Relaxed point defects in Ge4Sb2Te7 (R-3m)

Each is one defect in a periodic cell, named by the atoms that it adds and removes. Nearby atoms may have rearranged, and its site needn't be the most stable one. Unless it was free, the lattice is the bulk crystal's, which may come from another functional.

One interstitial Ge atom (Ge29Sb14Te49, charge +2), relaxed in r2SCAN+rVV10:
92
Lattice="-8.4598 -7.3264 0 2.1149 -10.9896 0 -4.2299 -2.4421 24.1124" pbc="T T T"
Te -6.345 -10.988 0.003
Te -2.114 -10.984 -0.002
Te -2.114 -3.657 -0.001
Ge -6.365 -13.443 1.667
Ge -2.127 -13.404 1.681
Ge -4.238 -9.755 1.701
Ge -0.009 -9.791 1.677
Ge -6.328 -6.097 1.698
Ge -2.123 -6.132 1.673
Ge 0.013 -2.444 1.692
Te -6.348 -15.867 3.388
Te -4.25 -12.202 3.377
Te -0.024 -12.198 3.382
Te -6.36 -8.539 3.379
Te -2.128 -8.538 3.374
Te -4.256 -4.876 3.383
Te -0.011 -4.868 3.392
Ge -4.186 -7.291 5.045
Ge -4.265 -14.667 5.069
Ge -2.149 -11.051 5.065
Ge -6.386 -10.964 5.065
Ge -8.49 -7.311 5.089
Ge -0.006 -7.317 5.084
Ge -2.108 -3.672 5.117
Te -6.386 -13.402 6.737
Te -0.048 -9.761 6.741
Te -6.356 -6.105 6.734
Te -2.149 -13.416 6.767
Te -8.489 -9.76 6.774
Te -4.25 -9.741 6.779
Te -2.132 -6.096 6.759
Sb -6.363 -15.887 8.558
Sb -4.27 -12.167 8.739
Sb -0.103 -12.252 8.751
Sb -8.454 -12.153 8.782
Sb -6.329 -8.552 8.791
Sb -2.163 -8.597 8.802
Sb -4.213 -4.947 8.77
Te -4.274 -14.632 10.444
Te -8.5 -14.632 10.495
Te -6.397 -10.955 10.535
Te -2.197 -10.981 10.535
Te -8.533 -7.308 10.454
Te -4.282 -7.315 10.547
Te -2.175 -3.645 10.517
Ge -6.333 -15.876 12.057
Te -2.029 -13.442 13.58
Te -8.406 -9.799 13.577
Te -4.168 -9.787 13.586
Te -6.3 -6.126 13.615
Te -2.062 -6.113 13.566
Te -8.407 -17.109 13.663
Te -6.265 -13.441 13.655
Sb -8.479 -12.204 15.316
Sb -6.348 -8.612 15.331
Sb -2.135 -8.486 15.338
Sb -4.178 -4.835 15.314
Sb -4.13 -12.169 15.354
Sb -10.538 -8.588 15.366
Sb -6.318 -15.861 15.552
Te -10.549 -11.011 17.329
Te -6.317 -10.996 17.333
Te -2.078 -11.001 17.341
Te -4.207 -7.33 17.35
Te -4.171 -14.653 17.368
Te -8.443 -14.648 17.369
Te -8.416 -7.353 17.375
Ge -8.433 -17.083 19.037
Ge -6.317 -13.453 19.025
Ge -2.078 -13.372 19.047
Ge -8.418 -9.795 19.046
Ge -4.24 -9.765 18.989
Ge -6.339 -6.115 19.023
Ge -10.615 -13.465 19.058
Te -10.554 -15.876 20.723
Te -6.336 -15.872 20.719
Te -8.44 -12.217 20.729
Te -4.202 -12.214 20.724
Te -10.55 -8.551 20.73
Te -6.327 -8.56 20.714
Te -4.211 -4.89 20.732
Ge -10.566 -18.343 22.426
Ge -8.478 -14.672 22.411
Ge -4.221 -14.635 22.429
Ge -10.57 -11.008 22.409
Ge -6.359 -10.992 22.415
Ge -8.439 -7.323 22.441
Ge -4.226 -7.301 22.441
Te -8.456 -17.095 24.109
Te -12.687 -9.768 24.108
Te -8.456 -9.765 24.105
Te -4.232 -9.768 24.11

Sb in place of one Te atom (Ge28Sb15Te48, charge -1), loosely relaxed in r2SCAN+rVV10:
91
Lattice="-8.4598 -7.3264 0 2.1149 -10.9896 0 -4.2299 -2.4421 24.1124" pbc="T T T"
Ge -6.319 -13.41 1.731
Ge -2.115 -13.42 1.737
Ge -4.208 -9.771 1.731
Ge 0.027 -9.74 1.749
Ge -6.328 -6.123 1.734
Ge -2.103 -6.091 1.731
Ge -0.01 -2.439 1.733
Te -6.391 -15.871 3.38
Te -4.259 -12.204 3.381
Te -0.031 -12.205 3.393
Te -6.376 -8.524 3.384
Te -2.141 -8.541 3.385
Te -4.254 -4.878 3.379
Te -0.029 -4.873 3.385
Ge -4.17 -14.632 5.206
Ge -6.36 -11.022 5.212
Ge -2.141 -10.939 5.209
Ge -8.448 -7.307 5.161
Ge -4.266 -7.331 5.173
Ge 0.023 -7.345 5.171
Ge -2.095 -3.621 5.17
Te -6.381 -13.408 6.775
Te -2.163 -13.425 6.787
Te -4.265 -9.756 6.785
Te -0.035 -9.756 6.803
Te -8.493 -9.748 6.802
Te -6.385 -6.095 6.801
Te -2.156 -6.095 6.8
Sb -8.468 -12.227 8.818
Sb -4.253 -12.218 8.839
Sb -2.147 -8.554 8.825
Sb -4.233 -4.871 8.828
Sb -6.367 -15.97 8.997
Sb 0.077 -12.167 9
Sb -6.434 -8.497 9.004
Te -8.547 -14.633 10.566
Te -4.285 -14.625 10.58
Te -6.415 -10.987 10.577
Te -2.196 -10.965 10.567
Te -4.282 -7.292 10.579
Te -2.177 -3.661 10.576
Sb -8.505 -7.307 10.74
Te -8.41 -17.11 13.5
Te -6.292 -13.458 13.527
Te -2.057 -13.448 13.522
Te -8.402 -9.807 13.521
Te -4.177 -9.787 13.523
Te -6.278 -6.116 13.52
Te -2.057 -6.127 13.534
Sb -6.323 -15.872 15.261
Sb -8.438 -12.213 15.271
Sb -4.212 -12.204 15.267
Sb -10.551 -8.539 15.254
Sb -6.324 -8.541 15.256
Sb -2.098 -8.541 15.267
Sb -4.206 -4.872 15.264
Te -8.431 -14.669 17.264
Te -4.207 -14.665 17.261
Te -10.553 -11.002 17.259
Te -6.32 -10.999 17.262
Te -2.09 -11.007 17.265
Te -8.435 -7.335 17.264
Te -4.206 -7.336 17.26
Ge -8.447 -17.093 18.963
Ge -10.56 -13.435 18.971
Ge -6.335 -13.435 18.967
Ge -2.101 -13.436 18.965
Ge -8.451 -9.769 18.97
Ge -4.213 -9.765 18.968
Ge -6.329 -6.113 18.966
Te -10.565 -15.887 20.658
Te -6.336 -15.883 20.657
Te -8.452 -12.214 20.654
Te -4.217 -12.219 20.658
Te -10.567 -8.557 20.656
Te -6.337 -8.554 20.659
Te -4.216 -4.897 20.656
Ge -10.569 -18.312 22.415
Ge -8.441 -14.656 22.423
Ge -4.219 -14.644 22.408
Ge -10.566 -10.977 22.414
Ge -6.331 -10.991 22.411
Ge -8.452 -7.325 22.41
Ge -4.223 -7.321 22.417
Te -8.471 -17.089 24.072
Te -10.588 -13.43 24.078
Te -6.358 -13.433 24.071
Te -2.126 -13.431 24.072
Te -8.474 -9.766 24.078
Te -4.238 -9.774 24.072
Te -6.355 -6.112 24.078

Ge in place of one Te atom (Ge29Sb14Te48, charge -2), loosely relaxed in r2SCAN+rVV10:
91
Lattice="-8.4598 -7.3264 0 2.1149 -10.9896 0 -4.2299 -2.4421 24.1124" pbc="T T T"
Ge -6.314 -13.404 1.75
Ge -2.119 -13.425 1.762
Ge -4.197 -9.774 1.753
Ge 0.031 -9.732 1.771
Ge -6.317 -6.125 1.755
Ge -2.1 -6.095 1.758
Ge -0.014 -2.446 1.756
Te -6.393 -15.866 3.371
Te -4.263 -12.206 3.365
Te -0.036 -12.204 3.381
Te -6.377 -8.526 3.369
Te -2.139 -8.541 3.374
Te -4.255 -4.881 3.365
Te -0.03 -4.87 3.371
Ge -4.149 -14.633 5.245
Ge 0.039 -7.361 5.219
Ge -8.435 -7.309 5.182
Ge -4.285 -7.34 5.213
Ge -2.083 -3.601 5.2
Ge -6.373 -11.04 5.257
Ge -2.157 -10.927 5.262
Te -6.375 -13.423 6.789
Te -2.153 -13.416 6.802
Te -8.493 -9.75 6.799
Te -4.289 -9.752 6.798
Te -0.036 -9.756 6.805
Te -6.381 -6.093 6.794
Te -2.16 -6.091 6.801
Sb -8.462 -12.239 8.848
Sb -2.166 -8.557 8.843
Sb -4.254 -12.222 8.886
Sb -4.225 -4.855 8.865
Sb -6.372 -16.105 9.121
Sb 0.193 -12.098 9.122
Sb -6.548 -8.43 9.151
Te -8.549 -14.656 10.569
Te -4.292 -14.635 10.603
Te -6.426 -10.979 10.605
Te -2.18 -10.964 10.576
Te -4.293 -7.281 10.601
Te -2.162 -3.65 10.592
Ge -8.509 -7.308 10.793
Te -8.383 -17.123 13.45
Te -6.296 -13.457 13.502
Te -2.056 -13.442 13.499
Te -8.408 -9.783 13.476
Te -4.18 -9.787 13.496
Te -6.303 -6.126 13.468
Te -2.056 -6.13 13.509
Sb -6.318 -15.876 15.229
Sb -8.44 -12.196 15.242
Sb -10.543 -8.54 15.228
Sb -6.322 -8.539 15.229
Sb -2.081 -8.55 15.23
Sb -4.216 -4.885 15.228
Sb -4.208 -12.205 15.253
Te -8.437 -14.663 17.23
Te -4.209 -14.667 17.226
Te -10.557 -11 17.227
Te -6.323 -10.995 17.225
Te -2.092 -11.007 17.236
Te -8.437 -7.334 17.233
Te -4.204 -7.339 17.226
Ge -8.44 -17.087 18.954
Ge -10.555 -13.436 18.96
Ge -6.333 -13.438 18.952
Ge -2.099 -13.435 18.953
Ge -8.45 -9.771 18.962
Ge -4.205 -9.766 18.96
Ge -6.32 -6.119 18.954
Te -10.571 -15.881 20.63
Te -6.337 -15.88 20.628
Te -8.456 -12.213 20.628
Te -4.223 -12.219 20.633
Te -10.573 -8.556 20.626
Te -6.341 -8.551 20.631
Te -4.223 -4.897 20.628
Ge -10.568 -18.314 22.418
Ge -8.436 -14.658 22.428
Ge -4.211 -14.645 22.418
Ge -10.564 -10.976 22.42
Ge -6.324 -10.995 22.411
Ge -8.448 -7.325 22.413
Ge -4.223 -7.317 22.423
Te -8.474 -17.087 24.051
Te -10.594 -13.426 24.058
Te -6.361 -13.436 24.05
Te -2.129 -13.427 24.051
Te -8.479 -9.763 24.06
Te -4.246 -9.774 24.05
Te -6.36 -6.111 24.057

Ge in place of one Sb atom (Ge29Sb13Te49, charge -1), relaxed in r2SCAN+rVV10:
91
Lattice="-8.4598 -7.3264 0 2.1149 -10.9896 0 -4.2299 -2.4421 24.1124" pbc="T T T"
Ge -6.338 -13.42 1.739
Ge -2.083 -13.412 1.737
Ge -4.224 -9.759 1.735
Ge 0.008 -9.765 1.746
Ge -6.353 -6.085 1.739
Ge -2.109 -6.121 1.738
Ge 0.003 -2.442 1.738
Te -6.374 -15.867 3.405
Te -4.258 -12.201 3.399
Te -0.031 -12.208 3.398
Te -6.37 -8.542 3.402
Te -2.138 -8.538 3.399
Te -4.261 -4.874 3.398
Te -0.022 -4.876 3.4
Ge -4.231 -14.644 5.17
Ge -6.342 -10.976 5.159
Ge -2.102 -11.033 5.207
Ge -8.414 -7.268 5.204
Ge -4.22 -7.317 5.165
Ge -0.055 -7.31 5.207
Ge -2.106 -3.65 5.179
Te -6.387 -13.422 6.806
Te -2.146 -13.443 6.807
Te -8.498 -9.751 6.801
Te -4.262 -9.752 6.799
Te -0.041 -9.753 6.798
Te -6.357 -6.085 6.811
Te -2.18 -6.08 6.815
Sb -6.33 -15.873 8.843
Sb -4.246 -12.242 8.848
Sb -8.501 -12.196 8.855
Sb -0.031 -12.242 8.86
Sb -6.334 -8.529 8.858
Sb -2.143 -8.523 8.859
Ge -4.243 -4.888 8.88
Te -4.229 -14.671 10.502
Te -4.295 -7.233 10.507
Te -2.243 -3.684 10.509
Te -8.519 -14.627 10.564
Te -6.412 -10.973 10.568
Te -2.185 -10.97 10.566
Te -8.518 -7.307 10.566
Te -8.399 -17.117 13.532
Te -6.278 -13.459 13.531
Te -2.054 -13.457 13.533
Te -8.405 -9.791 13.531
Te -4.174 -9.784 13.532
Te -6.284 -6.124 13.535
Te -2.059 -6.128 13.53
Sb -6.323 -15.87 15.268
Sb -8.438 -12.212 15.254
Sb -4.208 -12.202 15.262
Sb -10.557 -8.543 15.266
Sb -6.328 -8.545 15.265
Sb -2.096 -8.544 15.265
Sb -4.212 -4.88 15.268
Te -8.43 -14.669 17.28
Te -4.203 -14.665 17.279
Te -10.544 -11.005 17.278
Te -6.32 -11.005 17.275
Te -2.086 -11.003 17.279
Te -8.432 -7.342 17.279
Te -4.2 -7.341 17.278
Ge -8.453 -17.098 18.966
Ge -10.568 -13.439 18.969
Ge -6.342 -13.434 18.977
Ge -2.106 -13.437 18.97
Ge -8.454 -9.771 18.97
Ge -4.226 -9.776 18.971
Ge -6.337 -6.106 18.972
Te -10.56 -15.885 20.676
Te -6.33 -15.885 20.675
Te -8.446 -12.22 20.677
Te -4.216 -12.217 20.675
Te -10.559 -8.559 20.679
Te -6.332 -8.559 20.672
Te -4.215 -4.893 20.675
Ge -10.566 -18.313 22.42
Ge -8.457 -14.651 22.418
Ge -4.227 -14.654 22.414
Ge -10.579 -10.982 22.417
Ge -6.345 -10.983 22.418
Ge -8.459 -7.325 22.421
Ge -4.229 -7.33 22.415
Te -8.467 -17.1 24.091
Te -10.583 -13.436 24.097
Te -6.353 -13.428 24.094
Te -2.124 -13.434 24.094
Te -8.469 -9.768 24.094
Te -4.237 -9.77 24.095
Te -6.352 -6.105 24.095

Sb in place of one Ge atom (Ge63Sb33Te112, charge +1), relaxed in r2SCAN+rVV10:
208
Lattice="-16.9195 0 0 -8.4598 -14.6528 0 -8.4598 4.8843 24.1124" pbc="T T T"
Te -23.261 -10.991 0
Te -19.031 -10.989 -0.001
Te -14.802 -10.989 -0.002
Te -10.571 -10.991 -0.001
Te -8.457 -7.378 0.034
Te -16.916 -7.326 -0.002
Te -19.029 -3.662 -0.001
Te -14.804 -3.662 0
Te -10.618 -3.635 0.033
Te -6.297 -3.636 0.034
Te -16.916 0.001 0
Te -12.689 0.002 0.001
Te -4.225 0.001 0
Ge -23.252 -13.423 1.717
Ge -19.02 -13.417 1.712
Ge -14.791 -13.415 1.713
Ge -10.556 -13.42 1.721
Ge -21.134 -9.757 1.711
Ge -16.908 -9.757 1.711
Ge -12.678 -9.756 1.712
Ge -19.021 -6.096 1.713
Ge -14.794 -6.096 1.712
Ge -10.577 -6.103 1.73
Ge -6.314 -6.104 1.735
Ge -16.905 -2.426 1.721
Ge -8.443 -2.409 1.737
Ge -8.443 -9.821 1.759
Ge -12.726 -2.4 1.762
Ge -4.155 -2.398 1.767
Te -25.379 -12.221 3.422
Te -21.147 -12.211 3.415
Te -16.917 -12.211 3.417
Te -12.688 -12.21 3.416
Te -23.262 -8.55 3.416
Te -10.573 -8.55 3.417
Te -19.033 -8.547 3.416
Te -14.803 -8.547 3.416
Te -21.145 -4.884 3.418
Te -16.917 -4.883 3.417
Te -12.69 -4.884 3.419
Te -8.458 -4.885 3.415
Te -19.021 -1.215 3.425
Te -14.81 -1.218 3.422
Te -10.576 -1.22 3.417
Te -6.341 -1.22 3.416
Ge -19.007 -10.97 5.138
Ge -14.781 -10.969 5.139
Ge -21.119 -7.313 5.147
Ge -16.896 -7.313 5.138
Ge -12.669 -7.313 5.143
Ge -8.434 -7.308 5.138
Ge -10.55 -3.647 5.14
Ge -6.322 -3.646 5.14
Ge -8.433 0.023 5.146
Ge -23.227 -10.972 5.154
Ge -10.56 -10.971 5.155
Ge -19.004 -3.654 5.158
Ge -14.787 -3.655 5.154
Ge -16.891 0.02 5.21
Ge -12.66 0.03 5.157
Ge -4.208 0.03 5.16
Te -25.377 -9.772 6.812
Te -21.146 -9.772 6.813
Te -16.918 -9.769 6.812
Te -12.69 -9.771 6.815
Te -23.262 -6.107 6.813
Te -19.032 -6.106 6.814
Te -14.805 -6.107 6.814
Te -10.573 -6.107 6.813
Te -21.146 -2.441 6.812
Te -16.917 -2.444 6.818
Te -12.69 -2.442 6.812
Te -8.457 -2.442 6.813
Te -19.033 1.221 6.817
Te -14.8 1.223 6.817
Te -10.572 1.222 6.811
Te -6.342 1.222 6.812
Sb -16.905 -12.2 8.847
Sb -23.252 -8.535 8.84
Sb -19.018 -8.537 8.843
Sb -14.791 -8.538 8.843
Sb -10.561 -8.536 8.839
Sb -21.14 -4.875 8.841
Sb -12.672 -4.875 8.837
Sb -8.447 -4.875 8.838
Sb -10.561 -1.215 8.838
Sb -6.335 -1.214 8.841
Sb -25.365 -12.194 8.862
Sb -21.127 -12.198 8.86
Sb -12.679 -12.198 8.859
Sb -16.906 -4.881 8.859
Sb -19.028 -1.218 8.86
Sb -14.783 -1.216 8.862
Te -27.491 -10.995 10.574
Te -23.259 -10.993 10.573
Te -19.028 -10.993 10.573
Te -14.804 -10.995 10.573
Te -25.378 -7.332 10.564
Te -21.145 -7.333 10.565
Te -16.918 -7.336 10.572
Te -12.69 -7.332 10.564
Te -23.265 -3.67 10.566
Te -19.036 -3.674 10.575
Te -14.801 -3.673 10.572
Te -10.572 -3.67 10.564
Te -21.151 -0.009 10.573
Te -16.917 -0.008 10.572
Te -12.682 -0.007 10.573
Te -8.459 -0.007 10.566
Te -25.372 -9.759 13.541
Te -21.138 -9.759 13.543
Te -16.913 -9.762 13.549
Te -12.688 -9.76 13.546
Te -23.249 -6.103 13.522
Te -19.027 -6.099 13.543
Te -14.799 -6.101 13.544
Te -10.58 -6.103 13.523
Te -21.143 -2.434 13.542
Te -16.914 -2.436 13.544
Te -12.681 -2.433 13.539
Te -8.451 -2.426 13.524
Te -19.028 1.23 13.545
Te -14.796 1.232 13.543
Te -10.564 1.233 13.543
Te -6.338 1.232 13.544
Sb -25.378 -4.891 15.205
Sb -27.502 -8.556 15.261
Sb -23.259 -8.556 15.26
Sb -19.034 -8.553 15.28
Sb -14.809 -8.554 15.281
Sb -21.145 -4.892 15.26
Sb -16.92 -4.892 15.268
Sb -12.698 -4.89 15.261
Sb -23.265 -1.218 15.263
Sb -19.035 -1.223 15.269
Sb -14.806 -1.225 15.266
Sb -10.574 -1.219 15.26
Sb -21.152 2.437 15.272
Sb -16.922 2.439 15.266
Sb -12.69 2.437 15.269
Sb -8.461 2.438 15.28
Te -27.488 -10.978 17.291
Te -23.257 -10.979 17.289
Te -19.028 -10.988 17.3
Te -14.8 -10.989 17.3
Te -25.374 -7.309 17.288
Te -21.146 -7.324 17.299
Te -16.914 -7.325 17.299
Te -12.681 -7.325 17.298
Te -23.276 -3.672 17.289
Te -19.037 -3.666 17.292
Te -14.793 -3.665 17.292
Te -10.553 -3.67 17.287
Te -21.152 -0.004 17.294
Te -16.911 0.004 17.29
Te -12.677 -0.003 17.291
Te -8.455 -0.002 17.3
Ge -25.39 -9.715 18.929
Ge -21.209 -2.486 18.931
Ge -12.642 -2.49 18.929
Ge -29.624 -9.775 18.975
Ge -21.16 -9.775 18.976
Ge -16.932 -9.778 18.977
Ge -27.504 -6.114 18.972
Ge -23.281 -6.113 18.971
Ge -19.048 -6.12 18.975
Ge -14.817 -6.12 18.975
Ge -25.39 -2.452 18.973
Ge -16.93 -2.465 18.953
Ge -23.278 1.214 18.978
Ge -19.055 1.221 18.954
Ge -14.797 1.217 18.953
Ge -10.582 1.211 18.977
Te -27.49 -8.543 20.693
Te -23.261 -8.544 20.695
Te -19.03 -8.546 20.696
Te -14.8 -8.547 20.695
Te -25.376 -4.883 20.694
Te -21.148 -4.886 20.693
Te -16.915 -4.883 20.693
Te -12.684 -4.884 20.693
Te -23.263 -1.223 20.693
Te -19.081 -1.245 20.653
Te -14.753 -1.244 20.652
Te -10.57 -1.221 20.695
Te -21.146 2.444 20.693
Te -12.686 2.444 20.695
Te -8.457 2.443 20.694
Te -16.912 2.5 20.653
Ge -29.609 -7.331 22.402
Ge -25.378 -7.323 22.402
Ge -21.148 -7.328 22.403
Ge -16.92 -7.331 22.4
Ge -27.492 -3.667 22.401
Ge -23.266 -3.665 22.401
Ge -19.047 -3.684 22.399
Ge -14.796 -3.683 22.401
Ge -25.375 -0.002 22.402
Ge -21.171 0.002 22.403
Sb -16.916 0.003 22.405
Ge -12.664 0.002 22.405
Ge -23.264 3.66 22.402
Ge -19.041 3.681 22.401
Ge -14.788 3.684 22.407
Ge -10.571 3.661 22.402
Te -25.377 -9.766 24.11
Te -29.602 -2.442 24.11
Te -21.148 -2.442 24.109
